Relaxed surfaces of MoMn5C2 (Cmmm)

Miller indices refer to the conventional cell with roughly a = 11.7 Å, b = 3.9 Å, c = 3.9 Å. A slab's termination, or an adsorbate's site, needn't be the most stable one. Unless it was free, the lattice is the bulk crystal's, which may come from another functional.

A (100) slab (4 C, 10 Mn and 2 Mo atoms, net moment 18.9 μB), relaxed in r2SCAN:
16
Lattice="4.0291 0 0 0 4.012 0 0 0 24.1501" pbc="T T F"
C 2.015 2.006 7.161
Mn 2.015 0 7.45
Mn 0 2.006 7.453
Mn 2.015 2.006 9.195
Mo 0 0 9.275
Mn 2.015 0 10.972
Mn 0 2.006 11.114
C 2.015 2.006 11.079
Mn 2.015 2.006 13.036
C 0 2.006 13.071
Mn 0 0 13.178
Mo 2.015 0 14.876
Mn 0 2.006 14.955
Mn 0 0 16.7
Mn 2.015 2.006 16.697
C 0 2.006 16.989
